Relaxed structures from a DFT study of Ir on Ta's site in Ta (Im-3m)

They can include metastable forms and reference structures, such as a clean host or a free molecule. Learned potentials proposed many of the starting structures, and made any amorphous part.

A periodic cell (IrTa215), relaxed in r2SCAN:
216
Lattice="-9.9163 9.9163 9.9163 9.9163 -9.9163 9.9163 9.9163 9.9163 -9.9163" pbc="T T T"
Ta 8.287 8.287 -8.287
Ta 6.62 6.62 -6.62
Ta 9.916 6.624 -6.624
Ta 6.624 9.916 -6.624
Ta 4.958 4.958 -4.958
Ta 8.264 4.962 -4.962
Ta 11.569 4.962 -4.962
Ta 4.962 8.264 -4.962
Ta 8.267 8.267 -4.967
Ta 4.962 11.569 -4.962
Ta 3.296 3.296 -3.296
Ta 6.607 3.305 -3.305
Ta 9.916 3.308 -3.308
Ta 13.225 3.305 -3.305
Ta 3.305 6.607 -3.305
Ta 6.612 6.612 -3.309
Ta 9.916 6.614 -3.309
Ta 3.308 9.916 -3.308
Ta 6.614 9.916 -3.309
Ta 3.305 13.225 -3.305
Ta 8.265 1.654 -1.654
Ta 11.567 1.654 -1.654
Ta 4.955 4.955 -1.652
Ta 8.262 4.958 -1.654
Ta 11.571 4.958 -1.654
Ta 1.654 8.265 -1.654
Ta 4.958 8.262 -1.654
Ta 8.263 8.263 -1.651
Ta 1.654 11.567 -1.654
Ta 4.958 11.571 -1.654
Ta 1.629 1.629 -1.629
Ta 4.949 1.649 -1.649
Ta 14.884 1.649 -1.649
Ta 1.649 4.949 -1.649
Ta 1.649 14.884 -1.649
Ir 0 0 0
Ta 3.322 0 0
Ta 6.619 0 0
Ta 9.916 0 0
Ta 13.214 0 0
Ta 16.511 0 0
Ta 0 3.322 0
Ta 3.292 3.292 0
Ta 6.607 3.303 0
Ta 9.916 3.308 0
Ta 13.226 3.303 0
Ta 0 6.619 0
Ta 3.303 6.607 0
Ta 6.608 6.608 0
Ta 9.916 6.609 0
Ta 0 9.916 0
Ta 3.308 9.916 0
Ta 6.609 9.916 0
Ta 0 13.214 0
Ta 3.303 13.226 0
Ta 0 16.511 0
Ta 1.629 -1.629 1.629
Ta 4.949 -1.649 1.649
Ta 14.884 -1.649 1.649
Ta -1.629 1.629 1.629
Ta 1.629 1.629 1.629
Ta 4.949 1.649 1.649
Ta 14.884 1.649 1.649
Ta -1.649 4.949 1.649
Ta 1.649 4.949 1.649
Ta -1.649 14.884 1.649
Ta 1.649 14.884 1.649
Ta 8.265 -1.654 1.654
Ta 11.567 -1.654 1.654
Ta 8.265 1.654 1.654
Ta 11.567 1.654 1.654
Ta 4.955 4.955 1.652
Ta 8.262 4.958 1.654
Ta 11.571 4.958 1.654
Ta -1.654 8.265 1.654
Ta 1.654 8.265 1.654
Ta 4.958 8.262 1.654
Ta 8.263 8.263 1.651
Ta -1.654 11.567 1.654
Ta 1.654 11.567 1.654
Ta 4.958 11.571 1.654
Ta 3.296 -3.296 3.296
Ta 6.607 -3.305 3.305
Ta 9.916 -3.308 3.308
Ta 13.225 -3.305 3.305
Ta 0 0 3.322
Ta 3.292 0 3.292
Ta 6.607 0 3.303
Ta 9.916 0 3.308
Ta 13.226 0 3.303
Ta -3.296 3.296 3.296
Ta 0 3.292 3.292
Ta 3.296 3.296 3.296
Ta 6.607 3.305 3.305
Ta 9.916 3.308 3.308
Ta 13.225 3.305 3.305
Ta -3.305 6.607 3.305
Ta 0 6.607 3.303
Ta 3.305 6.607 3.305
Ta 6.612 6.612 3.309
Ta 9.916 6.614 3.309
Ta -3.308 9.916 3.308
Ta 0 9.916 3.308
Ta 3.308 9.916 3.308
Ta 6.614 9.916 3.309
Ta -3.305 13.225 3.305
Ta 0 13.226 3.303
Ta 3.305 13.225 3.305
Ta 1.649 -1.649 4.949
Ta -1.649 1.649 4.949
Ta 1.649 1.649 4.949
Ta 4.958 -4.958 4.958
Ta 8.264 -4.962 4.962
Ta 11.569 -4.962 4.962
Ta 4.955 -1.652 4.955
Ta 8.262 -1.654 4.958
Ta 11.571 -1.654 4.958
Ta 4.955 1.652 4.955
Ta 8.262 1.654 4.958
Ta 11.571 1.654 4.958
Ta -4.958 4.958 4.958
Ta -1.652 4.955 4.955
Ta 1.652 4.955 4.955
Ta 4.958 4.958 4.958
Ta 8.264 4.962 4.962
Ta 11.569 4.962 4.962
Ta -4.962 8.264 4.962
Ta -1.654 8.262 4.958
Ta 1.654 8.262 4.958
Ta 4.962 8.264 4.962
Ta 8.267 8.267 4.967
Ta -4.962 11.569 4.962
Ta -1.654 11.571 4.958
Ta 1.654 11.571 4.958
Ta 4.962 11.569 4.962
Ta 6.62 -6.62 6.62
Ta 9.916 -6.624 6.624
Ta 3.305 -3.305 6.607
Ta 6.612 -3.309 6.612
Ta 9.916 -3.309 6.614
Ta 0 0 6.619
Ta 3.303 0 6.607
Ta 6.608 0 6.608
Ta 9.916 0 6.609
Ta -3.305 3.305 6.607
Ta 0 3.303 6.607
Ta 3.305 3.305 6.607
Ta 6.612 3.309 6.612
Ta 9.916 3.309 6.614
Ta -6.62 6.62 6.62
Ta -3.309 6.612 6.612
Ta 0 6.608 6.608
Ta 3.309 6.612 6.612
Ta 6.62 6.62 6.62
Ta 9.916 6.624 6.624
Ta -6.624 9.916 6.624
Ta -3.309 9.916 6.614
Ta 0 9.916 6.609
Ta 3.309 9.916 6.614
Ta 6.624 9.916 6.624
Ta 8.287 -8.287 8.287
Ta 4.962 -4.962 8.264
Ta 8.267 -4.967 8.267
Ta 1.654 -1.654 8.265
Ta 4.958 -1.654 8.262
Ta 8.263 -1.651 8.263
Ta -1.654 1.654 8.265
Ta 1.654 1.654 8.265
Ta 4.958 1.654 8.262
Ta 8.263 1.651 8.263
Ta -4.962 4.962 8.264
Ta -1.654 4.958 8.262
Ta 1.654 4.958 8.262
Ta 4.962 4.962 8.264
Ta 8.267 4.967 8.267
Ta -8.287 8.287 8.287
Ta -4.967 8.267 8.267
Ta -1.651 8.263 8.263
Ta 1.651 8.263 8.263
Ta 4.967 8.267 8.267
Ta 8.287 8.287 8.287
Ta 6.624 -6.624 9.916
Ta 3.308 -3.308 9.916
Ta 6.614 -3.309 9.916
Ta 0 0 9.916
Ta 3.308 0 9.916
Ta 6.609 0 9.916
Ta -3.308 3.308 9.916
Ta 0 3.308 9.916
Ta 3.308 3.308 9.916
Ta 6.614 3.309 9.916
Ta -6.624 6.624 9.916
Ta -3.309 6.614 9.916
Ta 0 6.609 9.916
Ta 3.309 6.614 9.916
Ta 6.624 6.624 9.916
Ta 4.962 -4.962 11.569
Ta 1.654 -1.654 11.567
Ta 4.958 -1.654 11.571
Ta -1.654 1.654 11.567
Ta 1.654 1.654 11.567
Ta 4.958 1.654 11.571
Ta -4.962 4.962 11.569
Ta -1.654 4.958 11.571
Ta 1.654 4.958 11.571
Ta 4.962 4.962 11.569
Ta 3.305 -3.305 13.225
Ta 0 0 13.214
Ta 3.303 0 13.226
Ta -3.305 3.305 13.225
Ta 0 3.303 13.226
Ta 3.305 3.305 13.225
Ta 1.649 -1.649 14.884
Ta -1.649 1.649 14.884
Ta 1.649 1.649 14.884
Ta 0 0 16.511
